Relaxed structures from a DFT study of rutile TiO2 with 2 Y for Ti and 1 O vacancy in 8 formula units; lowest arrangement found, (001) film at -2% biaxial strain

They can include metastable forms, forms that only their symmetry keeps from distorting, and reference structures, such as a clean host or a free molecule. Many lattices were held, and may come from another functional. Learned potentials proposed many of the starting structures, and made any amorphous part.

A crystal, started in the rutile structure (Ti6Y2O15), relaxed in PBEsol while clamped as a (001) film:
{"group": "Imm2", "cell": {"a": 6.22, "b": 12.691, "c": 6.947}, "sites": [["O", "2a", 0, 0, 0.3192], ["O", "2b", 0, 0.5, 0.3096], ["O", "2b", 0, 0.5, 0.6852], ["O", "4d", 0, 0.2506, 0.3027], ["O", "4d", 0, 0.2571, 0.6591], ["O", "8e", 0.1991, 0.1071, 0.9876], ["O", "8e", 0.2131, 0.391, 0.0133], ["Ti", "2a", 0, 0, 0.0596], ["Ti", "2b", 0, 0.5, 0.0529], ["Ti", "4d", 0, 0.1438, 0.4651], ["Ti", "4d", 0, 0.3849, 0.5176], ["Y", "4d", 0, 0.2498, 0.9769]]}

A crystal, started in the rutile structure (Ti6Y2O15), relaxed in r2SCAN+rVV10 while clamped as a (001) film:
{"group": "Imm2", "cell": {"a": 6.218, "b": 12.754, "c": 6.92}, "sites": [["O", "2a", 0, 0, 0.3171], ["O", "2b", 0, 0.5, 0.3087], ["O", "2b", 0, 0.5, 0.6874], ["O", "4d", 0, 0.2496, 0.3036], ["O", "4d", 0, 0.2581, 0.6593], ["O", "8e", 0.1994, 0.107, 0.9858], ["O", "8e", 0.2136, 0.3911, 0.0148], ["Ti", "2a", 0, 0, 0.0569], ["Ti", "2b", 0, 0.5, 0.0511], ["Ti", "4d", 0, 0.1432, 0.4665], ["Ti", "4d", 0, 0.3852, 0.5173], ["Y", "4d", 0, 0.2498, 0.9779]]}

A crystal, started in the rutile structure (Ti6Y2O15), relaxed in LDA while clamped as a (001) film:
{"group": "Imm2", "cell": {"a": 6.177, "b": 12.603, "c": 6.844}, "sites": [["O", "2a", 0, 0, 0.3217], ["O", "2b", 0, 0.5, 0.3091], ["O", "2b", 0, 0.5, 0.6884], ["O", "4d", 0, 0.2527, 0.3035], ["O", "4d", 0, 0.2568, 0.6596], ["O", "8e", 0.1991, 0.1069, 0.9877], ["O", "8e", 0.2132, 0.3909, 0.0124], ["Ti", "2a", 0, 0, 0.0596], ["Ti", "2b", 0, 0.5, 0.0482], ["Ti", "4d", 0, 0.1441, 0.4654], ["Ti", "4d", 0, 0.3849, 0.5164], ["Y", "4d", 0, 0.2497, 0.9779]]}

A crystal, started in the rutile structure (Ti6Y2O15), relaxed in LDA while clamped as a (001) film:
{"group": "C2", "cell": {"a": 14.003, "b": 6.844, "c": 6.177, "beta": 115.93}, "sites": [["O", "2a", 0, 0.5617, 0], ["O", "2a", 0, 0.941, 0], ["O", "2b", 0, 0.4291, 0.5], ["O", "4c", 0.1026, 0.7662, 0.3995], ["O", "4c", 0.1044, 0.2314, 0.3265], ["O", "4c", 0.1113, 0.7595, 0.8062], ["O", "4c", 0.1137, 0.2436, 0.9095], ["O", "4c", 0.2432, 0.5911, 0.2483], ["O", "4c", 0.248, 0.9465, 0.2652], ["Ti", "2a", 0, 0.2019, 0], ["Ti", "2b", 0, 0.6913, 0.5], ["Ti", "4c", 0.1151, 0.7338, 0.1099], ["Ti", "4c", 0.1436, 0.2851, 0.6495], ["Y", "4c", 0.2498, 0.773, 0.7238]]}
